Relaxed structures from a DFT study of these cases:
- RuO4 adsorbed on a full inhibitor layer of ethanethiol (bound by EtSH → C2H5S* + ½ H2; 6.1 per nm²) on bare Cu(111)
- the reaction [C2H4S]H* + RuO4 → [C2H4S]ORuO2(OH)* at a full inhibitor layer of ethanethiol (bound by EtSH → C2H5S* + ½ H2; 6.1 per nm²) on bare Cu(111)
- RuO4 adsorbed on a full inhibitor layer of ethanethiol (bound by EtSH → C2H5S* + ½ H2; 6.1 per nm²), less one molecule per cell, on bare Cu(111)
- the reaction RuO4 → RuO3* + O* at a full inhibitor layer of ethanethiol (bound by EtSH → C2H5S* + ½ H2; 6.1 per nm²), less one molecule per cell, on bare Cu(111)

They can include metastable forms and reference structures, such as a clean host or a free molecule. Learned potentials proposed many of the starting structures, and made any amorphous part.

A slab (C18Cu108H45O4RuS9), relaxed in r2SCAN+rVV10 with the first 54 atoms held:
185
Lattice="13.0813 0 0 -6.5407 11.3288 0 0 0 27.5" pbc="T T F"
Cu 2.907 0 6
Cu 7.267 0 6
Cu 11.628 0 6
Cu 0.727 1.259 6
Cu 5.087 1.259 6
Cu 9.448 1.259 6
Cu -1.454 2.518 6
Cu 2.907 2.518 6
Cu 7.267 2.518 6
Cu 0.727 3.776 6
Cu 5.087 3.776 6
Cu 9.448 3.776 6
Cu -1.454 5.035 6
Cu 2.907 5.035 6
Cu 7.267 5.035 6
Cu -3.634 6.294 6
Cu 0.727 6.294 6
Cu 5.087 6.294 6
Cu -1.454 7.553 6
Cu 2.907 7.553 6
Cu 7.267 7.553 6
Cu -3.634 8.811 6
Cu 0.727 8.811 6
Cu 5.087 8.811 6
Cu -5.814 10.07 6
Cu -1.453 10.07 6
Cu 2.907 10.07 6
Cu 1.454 0 8.055
Cu 5.814 0 8.055
Cu 10.174 0 8.055
Cu -0.727 1.259 8.055
Cu 3.634 1.259 8.055
Cu 7.994 1.259 8.055
Cu 1.454 2.518 8.055
Cu 5.814 2.518 8.055
Cu 10.174 2.518 8.055
Cu -0.727 3.776 8.055
Cu 3.634 3.776 8.055
Cu 7.994 3.776 8.055
Cu -2.907 5.035 8.055
Cu 1.454 5.035 8.055
Cu 5.814 5.035 8.055
Cu -0.727 6.294 8.055
Cu 3.634 6.294 8.055
Cu 7.994 6.294 8.055
Cu -2.907 7.553 8.055
Cu 1.454 7.553 8.055
Cu 5.814 7.553 8.055
Cu -5.087 8.811 8.055
Cu -0.727 8.811 8.055
Cu 3.634 8.811 8.055
Cu -2.907 10.07 8.055
Cu 1.454 10.07 8.055
Cu 5.814 10.07 8.055
Cu 6.521 1.237 10.137
Cu 2.175 1.252 10.123
Cu 10.896 1.263 10.112
Cu -0.004 2.513 10.093
Cu 4.358 2.516 10.093
Cu 8.709 2.518 10.076
Cu 6.539 3.743 10.092
Cu -2.172 3.77 10.128
Cu 2.179 3.767 10.103
Cu -0.006 5.04 10.114
Cu 4.36 5.026 10.125
Cu 8.701 5.012 10.126
Cu -2.189 6.296 10.076
Cu 2.176 6.291 10.092
Cu 6.539 6.295 10.093
Cu 0.004 7.543 10.135
Cu 4.36 7.541 10.109
Cu 8.722 7.522 10.09
Cu -2.197 8.793 10.142
Cu 2.177 8.815 10.112
Cu 6.539 8.803 10.118
Cu -4.36 10.069 10.09
Cu -0.009 10.072 10.082
Cu 4.357 10.067 10.09
Cu -2.18 11.298 10.093
Cu 2.181 11.321 10.133
Cu 6.543 11.318 10.103
Cu 11.615 0.004 12.109
Cu 5.055 1.23 12.143
Cu 0.769 1.288 12.147
Cu 9.444 1.291 12.134
Cu 2.905 2.6 12.144
Cu 5.109 3.717 12.144
Cu 0.706 3.785 12.116
Cu 7.241 5.002 12.133
Cu -1.458 5.076 12.143
Cu 2.957 5.064 12.135
Cu 9.405 6.221 12.143
Cu 2.887 7.548 12.124
Cu 7.298 7.501 12.14
Cu -3.67 8.783 12.143
Cu 0.724 8.846 12.13
Cu 5.147 8.842 12.133
Cu -5.801 10.147 12.147
Cu -3.611 11.278 12.132
Cu 7.23 2.449 12.157
Cu -1.445 2.59 12.193
Cu 9.467 3.764 12.156
Cu 0.733 6.354 12.202
Cu 5.101 6.371 12.157
Cu -1.439 7.543 12.174
Cu -1.484 9.996 12.17
Cu 2.913 10.138 12.19
Cu 0.739 11.307 12.186
S -0.613 1.4 13.924
S 3.515 1.39 13.917
S 5.718 5.108 13.916
S 1.613 5.163 13.927
S 3.756 8.91 13.88
S 7.786 8.913 13.938
S 8.596 2.594 13.95
S -2.347 6.408 13.959
S -0.222 10.341 14.011
H 0.7 8.12 14.434
H 9.869 0.666 14.692
H -1.957 4.174 14.78
H -3.015 9.022 14.76
H 5.715 1.709 14.894
H 7.884 4.868 14.951
H 1.233 2.364 15.123
C 0.478 8.986 15.068
H 5.296 10.236 15.144
C 9.098 1.278 15.162
C -1.74 5.162 15.192
H -0.657 5.292 15.23
C 6.991 5.426 15.232
H 3.514 5.934 15.167
H 7.21 6.493 15.167
C -3.969 9.367 15.157
H -3.953 10.458 15.163
H 8.205 0.671 15.318
C 4.702 1.878 15.265
C 0.239 2.049 15.443
H 4.55 2.952 15.388
C 2.458 5.869 15.427
H 1.419 9.377 15.456
C 4.492 9.567 15.454
H 2.07 6.878 15.565
H -0.325 2.93 15.752
H 5.746 7.865 15.848
H -1.407 8.217 15.773
H 3.703 10.154 15.928
H 0.836 0.113 16.181
C -0.482 8.625 16.178
H 10.483 2.516 16.256
C 4.976 8.452 16.348
H 4.564 0.026 16.357
C 9.592 1.914 16.44
C 0.287 0.992 16.524
C 4.424 1.094 16.527
H 2.618 3.995 16.499
H 9.609 5.204 16.486
C -2.395 5.371 16.541
H -4.281 7.69 16.483
C -4.266 8.781 16.518
H 6.333 3.928 16.644
C 2.221 5.002 16.643
C 6.471 5.009 16.59
H 4.155 7.8 16.646
H 12.371 0.678 16.835
H 5.52 5.492 16.825
H -0.019 7.871 16.82
H -0.708 9.494 16.796
H 3.407 1.262 16.889
H 8.828 2.552 16.888
H 1.158 4.921 16.879
H -2.216 6.377 16.92
H -5.228 9.125 16.902
H 9.848 1.135 17.164
H -3.488 9.085 17.225
H 5.127 1.395 17.31
H -1.984 4.66 17.263
H 5.396 8.889 17.258
H 0.801 1.392 17.403
H 7.191 5.296 17.364
H 2.718 5.45 17.508
O 1.184 10.969 17.592
O 2.164 8.387 17.958
Ru 2.156 9.977 18.596
O 3.749 10.601 18.571
O 1.541 9.971 20.178

A slab (C18Cu108H45O4RuS9), relaxed in r2SCAN+rVV10 with the first 54 atoms held:
185
Lattice="13.0813 0 0 -6.5407 11.3288 0 0 0 27.5" pbc="T T F"
Cu 2.907 0 6
Cu 7.267 0 6
Cu 11.628 0 6
Cu 0.727 1.259 6
Cu 5.087 1.259 6
Cu 9.448 1.259 6
Cu -1.454 2.518 6
Cu 2.907 2.518 6
Cu 7.267 2.518 6
Cu 0.727 3.776 6
Cu 5.087 3.776 6
Cu 9.448 3.776 6
Cu -1.454 5.035 6
Cu 2.907 5.035 6
Cu 7.267 5.035 6
Cu -3.634 6.294 6
Cu 0.727 6.294 6
Cu 5.087 6.294 6
Cu -1.454 7.553 6
Cu 2.907 7.553 6
Cu 7.267 7.553 6
Cu -3.634 8.811 6
Cu 0.727 8.811 6
Cu 5.087 8.811 6
Cu -5.814 10.07 6
Cu -1.453 10.07 6
Cu 2.907 10.07 6
Cu 1.454 0 8.055
Cu 5.814 0 8.055
Cu 10.174 0 8.055
Cu -0.727 1.259 8.055
Cu 3.634 1.259 8.055
Cu 7.994 1.259 8.055
Cu 1.454 2.518 8.055
Cu 5.814 2.518 8.055
Cu 10.174 2.518 8.055
Cu -0.727 3.776 8.055
Cu 3.634 3.776 8.055
Cu 7.994 3.776 8.055
Cu -2.907 5.035 8.055
Cu 1.454 5.035 8.055
Cu 5.814 5.035 8.055
Cu -0.727 6.294 8.055
Cu 3.634 6.294 8.055
Cu 7.994 6.294 8.055
Cu -2.907 7.553 8.055
Cu 1.454 7.553 8.055
Cu 5.814 7.553 8.055
Cu -5.087 8.811 8.055
Cu -0.727 8.811 8.055
Cu 3.634 8.811 8.055
Cu -2.907 10.07 8.055
Cu 1.454 10.07 8.055
Cu 5.814 10.07 8.055
Cu 2.173 1.25 10.127
Cu 6.519 1.241 10.127
Cu 10.901 1.257 10.119
Cu 0 2.519 10.092
Cu 4.356 2.515 10.094
Cu 8.712 2.519 10.08
Cu 6.537 3.746 10.093
Cu -2.174 3.774 10.114
Cu 2.182 3.759 10.097
Cu -0.003 5.034 10.118
Cu 4.353 5.027 10.131
Cu 8.698 5.018 10.128
Cu -2.19 6.299 10.078
Cu 2.176 6.292 10.085
Cu 6.535 6.292 10.097
Cu 0.007 7.548 10.118
Cu 4.363 7.54 10.103
Cu 8.718 7.521 10.095
Cu -2.205 8.795 10.132
Cu 2.176 8.814 10.109
Cu 6.536 8.801 10.127
Cu -4.364 10.068 10.094
Cu -0.009 10.075 10.082
Cu 4.361 10.07 10.104
Cu -2.182 11.298 10.093
Cu 2.192 11.321 10.123
Cu 6.542 11.31 10.101
Cu 7.289 0.004 12.149
Cu 5.063 1.223 12.142
Cu 0.748 1.269 12.135
Cu 9.468 1.286 12.142
Cu 5.091 3.723 12.143
Cu 0.737 3.755 12.138
Cu 9.467 3.778 12.142
Cu 7.245 4.999 12.141
Cu -1.438 5.078 12.14
Cu 2.918 5.052 12.138
Cu 2.898 7.535 12.11
Cu 7.285 7.491 12.149
Cu -1.437 7.557 12.147
Cu 0.742 8.848 12.14
Cu 5.135 8.822 12.146
Cu -3.624 11.276 12.139
Cu 5.097 11.312 12.147
Cu 7.213 2.461 12.15
Cu -1.436 2.616 12.16
Cu 2.913 2.575 12.154
Cu 9.404 6.236 12.157
Cu 0.741 6.381 12.17
Cu 5.086 6.351 12.165
Cu -3.667 8.775 12.151
Cu -1.506 10.012 12.163
Cu -5.798 10.126 12.156
Cu 2.922 10.143 12.182
S -0.714 1.349 13.892
S 3.554 1.329 13.922
S 8.628 2.482 13.908
S 1.434 5.075 13.9
S 5.753 5.088 13.923
S -2.282 6.272 13.935
S 3.696 8.881 13.876
S 7.836 8.88 13.946
S -0.089 10.043 13.923
H 10.557 4.157 15.044
H -0.161 7.883 14.98
H -3.494 10.145 14.999
H 5.25 2.566 15.083
H 7.81 4.648 15.092
H -3.206 8.396 15.123
H 5.235 10.209 15.145
H 8.408 0.445 15.159
H 5.544 0.816 15.169
H 0.987 2.444 15.169
H -0.883 4.813 15.226
H 3.205 6.084 15.16
H 7.349 6.362 15.178
C -3.953 9.184 15.244
H 10.041 1.138 15.303
C 8.973 1.362 15.347
C 4.789 1.597 15.284
H 3.195 4.324 15.341
C -1.947 5.051 15.29
C 6.986 5.337 15.291
C 0.223 8.85 15.313
H 1.034 0.69 15.391
C 0.379 1.562 15.378
C 2.571 5.219 15.36
H 1.307 8.784 15.423
C 4.446 9.518 15.448
H 5.733 7.827 15.753
H 3.653 10.071 15.95
C 4.961 8.378 16.291
H -1.532 9.433 16.431
C 4.107 1.535 16.635
C -0.442 1.697 16.642
C 8.575 2.041 16.639
H -1.106 2.563 16.591
C 6.346 5.082 16.639
C 1.784 5.361 16.644
C -2.328 5.644 16.63
H 1.175 6.267 16.639
H 4.151 7.703 16.568
C -4.574 9.171 16.625
C -0.453 9.346 16.573
H 7.501 2.233 16.668
H 3.363 2.327 16.748
H 5.989 4.053 16.72
H -3.392 5.889 16.665
H -5.345 9.937 16.728
H 3.606 0.576 16.781
H 12.03 0.813 16.836
H 9.096 2.994 16.762
H 1.131 4.501 16.812
H 5.503 5.749 16.818
H -1.762 6.555 16.837
H 8.052 8.205 16.849
H -0.064 10.317 16.884
H 5.389 8.777 17.215
H 4.851 1.648 17.43
H -2.116 4.928 17.429
H 7.081 5.242 17.434
H -0.26 8.647 17.39
H -3.803 9.361 17.379
H 8.83 1.401 17.486
H 0.227 1.833 17.497
H 2.473 5.435 17.49
O 2.269 8.654 17.924
O 3.874 10.901 18.23
Ru 2.581 10.012 18.921
O 1.195 11.008 18.946
O 2.989 9.51 20.49

A slab (C18Cu108H45S9), relaxed in r2SCAN+rVV10 with the first 54 atoms held:
180
Lattice="13.0813 0 0 -6.5407 11.3288 0 0 0 25" pbc="T T F"
Cu 2.907 0 6
Cu 7.267 0 6
Cu 11.628 0 6
Cu 0.727 1.259 6
Cu 5.087 1.259 6
Cu 9.448 1.259 6
Cu -1.454 2.518 6
Cu 2.907 2.518 6
Cu 7.267 2.518 6
Cu 0.727 3.776 6
Cu 5.087 3.776 6
Cu 9.448 3.776 6
Cu -1.454 5.035 6
Cu 2.907 5.035 6
Cu 7.267 5.035 6
Cu -3.634 6.294 6
Cu 0.727 6.294 6
Cu 5.087 6.294 6
Cu -1.454 7.553 6
Cu 2.907 7.553 6
Cu 7.267 7.553 6
Cu -3.634 8.811 6
Cu 0.727 8.811 6
Cu 5.087 8.811 6
Cu -5.814 10.07 6
Cu -1.453 10.07 6
Cu 2.907 10.07 6
Cu 1.454 0 8.056
Cu 5.814 0 8.056
Cu 10.174 0 8.056
Cu -0.727 1.259 8.056
Cu 3.634 1.259 8.056
Cu 7.994 1.259 8.056
Cu 1.454 2.518 8.056
Cu 5.814 2.518 8.056
Cu 10.174 2.518 8.056
Cu -0.727 3.776 8.056
Cu 3.634 3.776 8.056
Cu 7.994 3.776 8.056
Cu -2.907 5.035 8.056
Cu 1.454 5.035 8.056
Cu 5.814 5.035 8.056
Cu -0.727 6.294 8.056
Cu 3.634 6.294 8.056
Cu 7.994 6.294 8.056
Cu -2.907 7.553 8.056
Cu 1.454 7.553 8.056
Cu 5.814 7.553 8.056
Cu -5.087 8.811 8.056
Cu -0.727 8.811 8.056
Cu 3.634 8.811 8.056
Cu -2.907 10.07 8.056
Cu 1.454 10.07 8.056
Cu 5.814 10.07 8.056
Cu 2.176 1.25 10.125
Cu 6.519 1.241 10.13
Cu 10.901 1.258 10.12
Cu -0.001 2.519 10.091
Cu 4.358 2.514 10.091
Cu 8.711 2.518 10.077
Cu 6.539 3.746 10.093
Cu -2.174 3.771 10.119
Cu 2.183 3.759 10.096
Cu -0.004 5.035 10.118
Cu 4.351 5.029 10.133
Cu 8.699 5.016 10.13
Cu -2.192 6.295 10.078
Cu 2.175 6.29 10.08
Cu 6.535 6.293 10.1
Cu 0.006 7.547 10.117
Cu 4.366 7.539 10.105
Cu 8.716 7.521 10.098
Cu -2.207 8.794 10.132
Cu 2.175 8.817 10.109
Cu 6.533 8.802 10.135
Cu -4.366 10.068 10.095
Cu -0.013 10.072 10.077
Cu 4.359 10.066 10.105
Cu -2.182 11.298 10.095
Cu 2.191 11.319 10.127
Cu 6.541 11.309 10.1
Cu 5.062 1.224 12.145
Cu 0.757 1.27 12.127
Cu 9.459 1.294 12.14
Cu 5.094 3.73 12.135
Cu 0.74 3.756 12.13
Cu 9.465 3.767 12.148
Cu 7.244 5.001 12.137
Cu -1.438 5.071 12.141
Cu 2.909 5.059 12.141
Cu 2.9 7.546 12.094
Cu -1.439 7.553 12.139
Cu 0.737 8.848 12.137
Cu -3.62 11.278 12.139
Cu 0.743 11.324 12.141
Cu 5.093 11.315 12.139
Cu 7.221 2.455 12.155
Cu -1.436 2.605 12.168
Cu 2.92 2.58 12.15
Cu 9.401 6.234 12.158
Cu 5.085 6.348 12.172
Cu 0.747 6.383 12.167
Cu 7.282 7.504 12.155
Cu -3.666 8.775 12.151
Cu 5.124 8.822 12.159
Cu -1.502 10.009 12.164
Cu -5.799 10.124 12.16
Cu 2.923 10.137 12.196
S -0.674 1.345 13.896
S 3.545 1.348 13.937
S 1.396 5.069 13.92
S 5.772 5.099 13.939
S -2.282 6.259 13.939
S 3.711 8.901 13.928
S -0.093 10.045 13.949
S 8.596 2.529 13.955
S 7.862 8.909 13.974
H 8.54 0.319 14.906
H 5.279 2.588 15.047
H 7.912 4.831 15.022
H -0.277 7.895 15.014
H -3.435 10.173 14.985
H 10.113 1.111 15.146
H 10.485 4.178 15.093
H 3.201 6.098 15.121
H -3.152 8.424 15.114
H 5.353 10.176 15.14
H 5.54 0.835 15.173
C 9.032 1.244 15.214
H 0.984 2.489 15.189
H -0.928 4.773 15.248
H 7.292 6.488 15.167
H 1.349 8.582 15.198
C -3.895 9.215 15.239
C 4.8 1.632 15.272
H 3.231 4.34 15.287
C -1.982 5.054 15.313
C 2.588 5.22 15.328
C 7.033 5.431 15.261
C 0.28 8.799 15.27
H 1.073 0.738 15.417
C 0.394 1.592 15.387
C 4.5 9.578 15.463
H 5.623 7.798 15.887
H 3.755 10.234 15.92
C 4.904 8.449 16.385
C 4.132 1.62 16.632
C -0.442 1.712 16.644
C 8.594 1.691 16.594
H 7.509 1.808 16.641
H -1.13 2.558 16.58
C 6.471 5.077 16.623
C 1.839 5.335 16.64
C -2.329 5.687 16.645
H 1.19 6.214 16.645
C -4.492 9.214 16.632
C -0.109 9.352 16.626
H 3.382 2.41 16.718
H 6.259 4.009 16.694
H -3.38 5.981 16.679
H 4.039 7.851 16.68
H -1.178 9.573 16.668
H -5.249 9.994 16.743
H 3.637 0.664 16.82
H 12.049 0.809 16.819
H 1.216 4.455 16.824
H 5.547 5.621 16.831
H -1.723 6.578 16.83
H 0.434 10.274 16.849
H 9.05 2.646 16.867
H 8.119 8.255 16.862
H 8.889 0.948 17.341
H 5.37 8.848 17.291
H 4.878 1.773 17.419
H 7.197 5.327 17.404
H 0.121 8.625 17.412
H -3.708 9.392 17.375
H 0.209 1.864 17.511
H -2.145 4.978 17.459
H 2.548 5.427 17.469

A slab (C18Cu108H45O4RuS9), relaxed in r2SCAN+rVV10 with the first 54 atoms held:
185
Lattice="13.0813 0 0 -6.5407 11.3288 0 0 0 27.5" pbc="T T F"
Cu 2.907 0 6
Cu 7.267 0 6
Cu 11.628 0 6
Cu 0.727 1.259 6
Cu 5.087 1.259 6
Cu 9.448 1.259 6
Cu -1.454 2.518 6
Cu 2.907 2.518 6
Cu 7.267 2.518 6
Cu 0.727 3.776 6
Cu 5.087 3.776 6
Cu 9.448 3.776 6
Cu -1.454 5.035 6
Cu 2.907 5.035 6
Cu 7.267 5.035 6
Cu -3.634 6.294 6
Cu 0.727 6.294 6
Cu 5.087 6.294 6
Cu -1.454 7.553 6
Cu 2.907 7.553 6
Cu 7.267 7.553 6
Cu -3.634 8.811 6
Cu 0.727 8.811 6
Cu 5.087 8.811 6
Cu -5.814 10.07 6
Cu -1.453 10.07 6
Cu 2.907 10.07 6
Cu 1.454 0 8.055
Cu 5.814 0 8.055
Cu 10.174 0 8.055
Cu -0.727 1.259 8.055
Cu 3.634 1.259 8.055
Cu 7.994 1.259 8.055
Cu 1.454 2.518 8.055
Cu 5.814 2.518 8.055
Cu 10.174 2.518 8.055
Cu -0.727 3.776 8.055
Cu 3.634 3.776 8.055
Cu 7.994 3.776 8.055
Cu -2.907 5.035 8.055
Cu 1.454 5.035 8.055
Cu 5.814 5.035 8.055
Cu -0.727 6.294 8.055
Cu 3.634 6.294 8.055
Cu 7.994 6.294 8.055
Cu -2.907 7.553 8.055
Cu 1.454 7.553 8.055
Cu 5.814 7.553 8.055
Cu -5.087 8.811 8.055
Cu -0.727 8.811 8.055
Cu 3.634 8.811 8.055
Cu -2.907 10.07 8.055
Cu 1.454 10.07 8.055
Cu 5.814 10.07 8.055
Cu 2.187 1.242 10.06
Cu 6.523 1.238 10.133
Cu 10.894 1.245 10.078
Cu 0.002 2.513 10.088
Cu 4.373 2.514 10.116
Cu 8.708 2.511 10.095
Cu 6.536 3.744 10.09
Cu 2.196 3.753 10.092
Cu 10.895 3.771 10.09
Cu -0.002 5.024 10.102
Cu 4.356 5.026 10.123
Cu 8.697 5.021 10.112
Cu -2.184 6.289 10.103
Cu 2.173 6.286 10.11
Cu 6.527 6.3 10.08
Cu -0.015 7.53 10.147
Cu 4.351 7.532 10.11
Cu 8.711 7.551 10.064
Cu 2.162 8.789 10.129
Cu 6.519 8.802 10.122
Cu -4.364 10.063 10.086
Cu -0.005 10.069 10.12
Cu 4.344 10.065 10.085
Cu -2.177 11.31 10.142
Cu 2.158 11.313 10.135
Cu 6.539 11.301 10.11
Cu -2.18 8.787 10.167
Cu 11.65 0.011 12.136
Cu 9.475 1.209 12.117
Cu 0.733 1.252 12.089
Cu -1.332 2.508 12.147
Cu 2.908 2.491 12.128
Cu 0.742 3.71 12.109
Cu -1.425 4.994 12.123
Cu 2.955 4.999 12.133
Cu 7.215 5.027 12.117
Cu 9.344 6.302 12.08
Cu 7.24 7.513 12.116
Cu -3.671 8.811 12.133
Cu 5.08 8.837 12.142
Cu 2.905 10.124 12.145
Cu -3.712 11.29 12.118
Cu 5.114 1.272 12.212
Cu 7.252 2.543 12.156
Cu 5.099 3.74 12.169
Cu 9.391 3.854 12.181
Cu 0.729 6.287 12.182
Cu 5.102 6.335 12.165
Cu 2.908 7.482 12.164
Cu 0.738 8.794 12.154
Cu -1.488 10.094 12.197
Cu 7.223 10.131 12.181
Cu 0.702 11.315 12.247
Cu -1.506 7.482 12.28
O 10.236 2.535 13.181
S 3.538 1.178 13.905
S 1.585 5.064 13.894
S -2.354 6.001 13.894
S 3.596 8.798 13.884
S 7.889 8.796 13.892
S 7.589 1.379 14.037
S 5.576 5.039 13.989
S -0.516 9.058 13.984
H 7.691 5.86 14.835
H 7.622 4.095 14.898
H -3.108 8.415 15.036
H 2.045 2.61 15.122
C 7.063 5.01 15.108
S 11.658 0.825 15.201
H 5.774 2.392 15.216
H 3.706 3.19 15.19
H 3.242 6.164 15.226
H 0.923 10.549 15.216
H 5.699 0.634 15.337
C 3.075 2.305 15.305
H -0.485 6.467 15.279
H 5.086 7.592 15.307
C -4.012 8.962 15.308
H 5.488 9.314 15.255
H -5.857 11.107 15.316
C 6.364 1.494 15.406
H -0.988 4.757 15.394
C -1.329 5.79 15.42
C 2.181 5.984 15.397
H 1.654 6.936 15.359
C 4.674 8.601 15.381
H 1.367 8.871 15.428
C 0.523 9.559 15.43
H -3.768 10.026 15.358
O 9.786 3.356 15.828
C 0.187 0.481 15.993
H 0.72 1.43 15.977
H 8.308 7.348 16.52
H 2.819 0.627 16.648
C 3.25 1.628 16.65
C 6.609 5.079 16.552
C -4.653 8.43 16.572
C 7.095 1.565 16.73
Ru 10.779 2.227 16.677
C 1.923 5.237 16.687
H -2.999 5.482 16.742
C -2.095 6.088 16.686
C 3.903 8.84 16.661
H 7.449 8.876 16.741
C -0.265 9.487 16.719
H 3.535 9.867 16.715
H -1.143 10.136 16.692
H 7.721 2.453 16.787
H 5.921 4.266 16.793
H 2.613 4.403 16.804
H 0.907 4.843 16.753
H 6.109 6.025 16.773
H -2.362 7.141 16.759
H 3.06 8.156 16.761
H 7.747 0.705 16.882
H 4.299 1.542 16.926
H -0.601 8.469 16.922
O -0.831 3.087 17.071
H 7.479 4.985 17.209
H 2.735 2.203 17.424
H -4.024 8.657 17.438
C -6.448 11.288 17.416
H -1.466 5.827 17.542
H 2.082 5.916 17.531
H 4.563 8.673 17.518
H 5.978 10.42 17.488
H 6.38 1.592 17.559
H 0.366 9.807 17.553
H -5.458 11.001 17.778
O 10.081 1.283 17.906
H -0.296 0.727 18.084

A slab (C18Cu108H45O4RuS9, net moment 1.5 μB), relaxed in r2SCAN+rVV10 with the first 54 atoms held:
185
Lattice="13.0813 0 0 -6.5407 11.3288 0 0 0 27.5" pbc="T T F"
Cu 2.907 0 6
Cu 7.267 0 6
Cu 11.628 0 6
Cu 0.727 1.259 6
Cu 5.087 1.259 6
Cu 9.448 1.259 6
Cu -1.454 2.518 6
Cu 2.907 2.518 6
Cu 7.267 2.518 6
Cu 0.727 3.776 6
Cu 5.087 3.776 6
Cu 9.448 3.776 6
Cu -1.454 5.035 6
Cu 2.907 5.035 6
Cu 7.267 5.035 6
Cu -3.634 6.294 6
Cu 0.727 6.294 6
Cu 5.087 6.294 6
Cu -1.454 7.553 6
Cu 2.907 7.553 6
Cu 7.267 7.553 6
Cu -3.634 8.811 6
Cu 0.727 8.811 6
Cu 5.087 8.811 6
Cu -5.814 10.07 6
Cu -1.453 10.07 6
Cu 2.907 10.07 6
Cu 1.454 0 8.055
Cu 5.814 0 8.055
Cu 10.174 0 8.055
Cu -0.727 1.259 8.055
Cu 3.634 1.259 8.055
Cu 7.994 1.259 8.055
Cu 1.454 2.518 8.055
Cu 5.814 2.518 8.055
Cu 10.174 2.518 8.055
Cu -0.727 3.776 8.055
Cu 3.634 3.776 8.055
Cu 7.994 3.776 8.055
Cu -2.907 5.035 8.055
Cu 1.454 5.035 8.055
Cu 5.814 5.035 8.055
Cu -0.727 6.294 8.055
Cu 3.634 6.294 8.055
Cu 7.994 6.294 8.055
Cu -2.907 7.553 8.055
Cu 1.454 7.553 8.055
Cu 5.814 7.553 8.055
Cu -5.087 8.811 8.055
Cu -0.727 8.811 8.055
Cu 3.634 8.811 8.055
Cu -2.907 10.07 8.055
Cu 1.454 10.07 8.055
Cu 5.814 10.07 8.055
Cu 8.706 0.001 10.146
Cu 2.158 1.247 10.086
Cu 6.525 1.243 10.126
Cu 10.899 1.231 10.107
Cu -0.001 2.499 10.096
Cu 4.375 2.52 10.115
Cu 8.723 2.512 10.102
Cu 2.19 3.749 10.093
Cu 6.535 3.746 10.086
Cu 10.9 3.772 10.091
Cu -0.003 5.024 10.093
Cu 4.348 5.021 10.113
Cu 8.718 5.023 10.122
Cu -2.183 6.297 10.113
Cu 2.169 6.283 10.102
Cu 6.525 6.292 10.071
Cu -0.016 7.533 10.15
Cu 4.353 7.52 10.102
Cu 8.714 7.544 10.064
Cu 2.166 8.796 10.119
Cu 6.513 8.808 10.131
Cu -4.372 10.067 10.092
Cu 0.002 10.074 10.113
Cu 4.355 10.067 10.094
Cu -2.183 11.327 10.121
Cu 6.543 11.305 10.123
Cu -2.179 8.789 10.153
Cu -1.388 2.533 12.087
Cu 2.923 2.492 12.124
Cu 7.265 2.561 12.137
Cu 0.737 3.722 12.101
Cu -1.406 5.009 12.12
Cu 2.943 4.988 12.127
Cu 7.249 5.022 12.088
Cu 9.369 6.325 12.122
Cu 2.909 7.46 12.136
Cu 7.224 7.482 12.092
Cu -3.657 8.815 12.117
Cu 0.746 8.796 12.145
Cu -1.507 10.124 12.142
Cu 2.9 10.143 12.139
Cu -3.706 11.294 12.111
Cu 9.484 1.249 12.157
Cu 0.746 1.258 12.175
Cu 5.132 1.3 12.202
Cu 5.115 3.766 12.184
Cu 9.415 3.845 12.172
Cu 0.732 6.29 12.176
Cu 5.104 6.293 12.167
Cu 5.038 8.779 12.153
Cu 7.233 10.071 12.202
Cu 0.692 11.307 12.23
Cu 5.101 11.259 12.179
Cu -1.499 7.485 12.307
O 10.294 2.596 13.451
S 3.566 1.153 13.901
S 1.578 5.078 13.895
S -2.318 5.922 13.941
S 7.968 8.652 13.878
S 3.367 8.82 13.875
S -0.575 9.121 13.916
S -0.427 0.815 14.038
S 7.54 1.371 13.994
S 5.273 5.057 14.048
H 7.416 4.21 14.817
H 7.396 5.974 14.757
H 1.899 2.403 15.11
H 3.471 3.214 15.101
C 6.823 5.094 15.055
H -3.11 8.14 15.087
H 5.162 9.74 15.111
H 1.574 0.185 15.16
H 5.83 2.473 15.245
H 3.135 6.323 15.216
H 5.15 7.963 15.232
H 5.663 0.723 15.327
C 2.969 2.26 15.271
Ru 10.527 2.488 15.331
H -0.53 5.3 15.336
H -0.728 7.074 15.299
C -3.95 8.797 15.312
C 4.543 8.869 15.302
H -3.593 9.829 15.294
H 6.895 10.279 15.303
H 0.846 10.506 15.272
C 0.526 0.017 15.398
C 6.374 1.542 15.413
C 2.108 6.016 15.407
C -1.236 6.12 15.435
H 1.47 6.897 15.42
C 0.324 9.571 15.471
H 1.084 8.801 15.596
O 9.273 3.597 15.799
O -1.079 3.197 15.867
O 10.15 0.941 15.984
C 6.466 5.132 16.528
H -1.398 10.379 16.513
C 3.276 1.688 16.643
H 8.185 7.365 16.623
C -4.639 8.424 16.609
C 3.815 9.003 16.622
H 3.244 9.932 16.65
H 2.976 0.642 16.726
C 7.11 1.538 16.738
H 1.026 4.674 16.737
C 1.981 5.201 16.677
C -1.983 6.03 16.743
C -0.613 9.635 16.659
C 0.145 0.514 16.777
H 7.767 2.402 16.826
H 5.84 4.281 16.807
H 2.785 4.471 16.754
H -2.577 5.119 16.798
H 5.926 6.047 16.787
H 3.149 8.159 16.81
H -1.089 8.672 16.846
H 7.529 8.999 16.77
H 7.724 0.647 16.857
H 0.324 1.581 16.89
H 4.334 1.757 16.882
H -2.639 6.884 16.903
H 12.173 0.329 16.984
H 7.384 5.081 17.119
H 2.719 2.245 17.4
H 4.55 9.038 17.433
H 2.057 5.869 17.541
H -3.97 8.622 17.452
H -5.794 11.306 17.518
H 6.382 1.564 17.556
H -1.249 6.013 17.556
H -0.048 9.912 17.553
